Relaxed structures: Pm-3m TmAu(111) on R-3m Sb(0001)

3 cells of TmAu(111) on 4 of Sb(0001), with [11-2] along [1-210]; the film is strained by +0.7% and +0.7% in the plane and −0.5% along its normal. The learned potential PET-MAD placed the film on the substrate, for up to three pairs of terminations. DFT then relaxed up to 6 Å on each side of the interface, with the rest of the substrate held and the rest of the film rigid, and the same atoms of each slab alone.

The interface (18 Au, 32 Sb and 18 Tm atoms), relaxed in r2SCAN+rVV10:
68
Lattice="8.6593 0 0 -4.3296 7.4992 0 0 0 40.32" pbc="T T F"
Sb 0.001 0.005 7.236
Sb 4.33 0.005 7.236
Sb -2.164 3.755 7.236
Sb 2.166 3.755 7.236
Sb 2.168 1.255 8.737
Sb 6.497 1.255 8.737
Sb 0.003 5.004 8.737
Sb 4.332 5.004 8.737
Sb 0.005 2.503 11.057
Sb 4.335 2.503 11.057
Sb -2.16 6.253 11.057
Sb 2.17 6.253 11.057
Sb 0 0 12.546
Sb 4.33 0 12.546
Sb -2.165 3.75 12.546
Sb 2.165 3.75 12.546
Sb 2.165 1.25 14.808
Sb 6.494 1.25 14.808
Sb 0 4.999 14.808
Sb 4.33 4.999 14.808
Sb -2.17 6.237 16.289
Sb 2.19 6.273 16.329
Sb -0.019 2.471 16.369
Sb 4.337 2.54 16.37
Sb 6.167 3.906 18.74
Sb -0.236 7.24 18.734
Sb 0.108 0.023 18.819
Sb 1.214 4.727 18.951
Sb 6.36 1.253 19.609
Sb 3.343 5.63 20.86
Sb 2.887 1.683 21.068
Sb -0.443 3.961 21.124
Tm 5.196 3.433 21.711
Tm 0.097 1.01 21.766
Tm 0.55 6.777 21.752
Au 1.912 3.67 23.196
Au -2.478 6.219 23.271
Au 6.299 1.245 23.413
Tm 3.344 6.094 23.991
Tm 3.267 1.265 24.061
Tm -0.874 3.81 24.1
Au 0.45 6.348 24.85
Au 0.378 1.17 24.894
Au 4.886 3.658 24.87
Tm 6.223 1.21 26.146
Tm 1.918 3.733 26.082
Tm -2.424 6.221 26.079
Au 3.296 1.246 27.045
Au -0.946 3.71 27.032
Au 3.359 6.199 26.973
Tm 0.451 1.21 27.947
Tm 4.781 3.71 27.947
Tm 0.451 6.21 27.947
Au 6.226 1.214 29.238
Au 1.896 3.713 29.238
Au -2.433 6.213 29.238
Tm 3.336 1.211 30.037
Tm -0.994 3.711 30.037
Tm 3.336 6.21 30.037
Au 0.444 1.21 30.975
Au 4.774 3.71 30.975
Au 0.444 6.209 30.975
Tm 6.22 1.212 32.249
Tm 1.89 3.711 32.249
Tm -2.44 6.211 32.249
Au 3.33 1.212 32.872
Au -1 3.712 32.872
Au 3.33 6.211 32.872

The strained slab of Pm-3m TmAu(111) alone (18 Au and 18 Tm atoms), relaxed in r2SCAN+rVV10:
36
Lattice="8.6593 0 0 -4.3296 7.4992 0 0 0 25.6" pbc="T T F"
Tm 0.489 1.231 7.589
Tm 4.819 3.731 7.589
Tm 0.489 6.23 7.589
Au 6.258 1.224 8.425
Au 1.929 3.724 8.426
Au -2.401 6.224 8.426
Tm 3.374 1.227 9.47
Tm -0.956 3.726 9.47
Tm 3.373 6.226 9.47
Au 0.491 1.234 10.46
Au 4.82 3.734 10.46
Au 0.491 6.234 10.461
Tm 6.26 1.225 11.491
Tm 1.931 3.725 11.491
Tm -2.399 6.225 11.491
Au 3.364 1.208 12.431
Au -0.966 3.708 12.431
Au 3.364 6.208 12.431
Tm 0.48 1.211 13.418
Tm 4.809 3.711 13.418
Tm 0.48 6.21 13.418
Au 6.255 1.214 14.709
Au 1.925 3.714 14.709
Au -2.405 6.214 14.709
Tm 3.364 1.211 15.508
Tm -0.965 3.711 15.508
Tm 3.364 6.211 15.508
Au 0.473 1.21 16.446
Au 4.802 3.71 16.446
Au 0.473 6.21 16.446
Tm 6.248 1.212 17.72
Tm 1.919 3.712 17.72
Tm -2.411 6.212 17.72
Au 3.358 1.212 18.343
Au -0.971 3.712 18.343
Au 3.358 6.212 18.343

The interface (18 Au, 32 Sb and 18 Tm atoms), relaxed in r2SCAN+rVV10:
68
Lattice="8.6593 0 0 -4.3296 7.4992 0 0 0 40.32" pbc="T T F"
Sb 0.001 0.005 7.087
Sb 4.33 0.005 7.087
Sb -2.164 3.755 7.087
Sb 2.166 3.755 7.087
Sb 2.168 1.255 8.588
Sb 6.497 1.255 8.588
Sb 0.003 5.004 8.588
Sb 4.332 5.004 8.588
Sb 0.005 2.503 10.908
Sb 4.335 2.503 10.908
Sb -2.16 6.253 10.908
Sb 2.17 6.253 10.908
Sb 0 0 12.398
Sb 4.33 0 12.398
Sb -2.165 3.75 12.398
Sb 2.165 3.75 12.398
Sb 2.165 1.25 14.659
Sb 6.494 1.25 14.659
Sb 0 4.999 14.659
Sb 4.33 4.999 14.659
Sb 4.308 2.505 16.16
Sb -2.182 6.266 16.153
Sb 2.149 6.259 16.165
Sb -0.036 2.517 16.321
Sb 4.321 0.006 18.265
Sb 6.356 3.733 18.414
Sb -4.265 7.391 18.437
Sb 2.226 3.917 18.462
Sb 6.479 1.2 19.798
Sb 2.197 1.332 19.781
Sb -0.113 5.034 19.793
Sb 4.305 5.08 20.663
Au 5.718 2.753 22.085
Au 1.615 5.032 22.092
Au -3.016 7.439 22.103
Tm 7.129 0.158 22.718
Tm 2.86 2.455 22.706
Tm -1.327 5.114 22.714
Au -0.004 2.566 23.791
Au 4.322 0.044 23.957
Au 4.343 5.078 24.074
Tm 1.42 0.093 24.867
Tm 5.787 2.595 24.853
Tm 1.467 5.046 24.856
Au 7.173 0.094 25.783
Au 2.906 2.533 25.806
Au -1.419 5.089 25.776
Tm 4.341 0.073 26.9
Tm 0.006 2.587 26.887
Tm 4.343 5.082 26.927
Au 1.452 0.077 27.752
Au 5.782 2.577 27.752
Au 1.452 5.076 27.752
Tm 7.226 0.075 28.854
Tm 2.897 2.575 28.854
Tm -1.433 5.075 28.854
Au 4.337 0.076 30.026
Au 0.007 2.575 30.026
Au 4.337 5.075 30.026
Tm 1.446 0.074 30.939
Tm 5.776 2.574 30.939
Tm 1.446 5.074 30.939
Au 7.216 0.079 31.947
Au 2.887 2.579 31.947
Au -1.443 5.078 31.947
Tm 4.329 0.076 32.965
Tm -0.001 2.576 32.965
Tm 4.329 5.076 32.965

The strained slab of Pm-3m TmAu(111) alone (18 Au and 18 Tm atoms), relaxed in r2SCAN+rVV10:
36
Lattice="8.6593 0 0 -4.3296 7.4992 0 0 0 25.6" pbc="T T F"
Au 1.485 0.093 7.544
Au 5.815 2.592 7.544
Au 1.485 5.092 7.544
Tm 7.26 0.096 8.151
Tm 2.931 2.596 8.151
Tm -1.399 5.096 8.151
Au 4.363 0.078 9.268
Au 0.033 2.578 9.268
Au 4.363 5.077 9.268
Tm 1.482 0.088 10.247
Tm 5.812 2.587 10.247
Tm 1.482 5.087 10.247
Au 7.261 0.098 11.15
Au 2.931 2.598 11.15
Au -1.399 5.097 11.15
Tm 4.366 0.082 12.28
Tm 0.036 2.582 12.28
Tm 4.366 5.082 12.28
Au 1.471 0.069 13.142
Au 5.801 2.569 13.142
Au 1.471 5.069 13.142
Tm 7.245 0.068 14.244
Tm 2.915 2.567 14.244
Tm -1.414 5.067 14.244
Au 4.356 0.068 15.417
Au 0.026 2.568 15.417
Au 4.356 5.067 15.417
Tm 1.465 0.067 16.329
Tm 5.794 2.566 16.329
Tm 1.465 5.066 16.329
Au 7.235 0.071 17.337
Au 2.905 2.571 17.337
Au -1.424 5.071 17.337
Tm 4.347 0.069 18.356
Tm 0.018 2.569 18.356
Tm 4.347 5.068 18.356
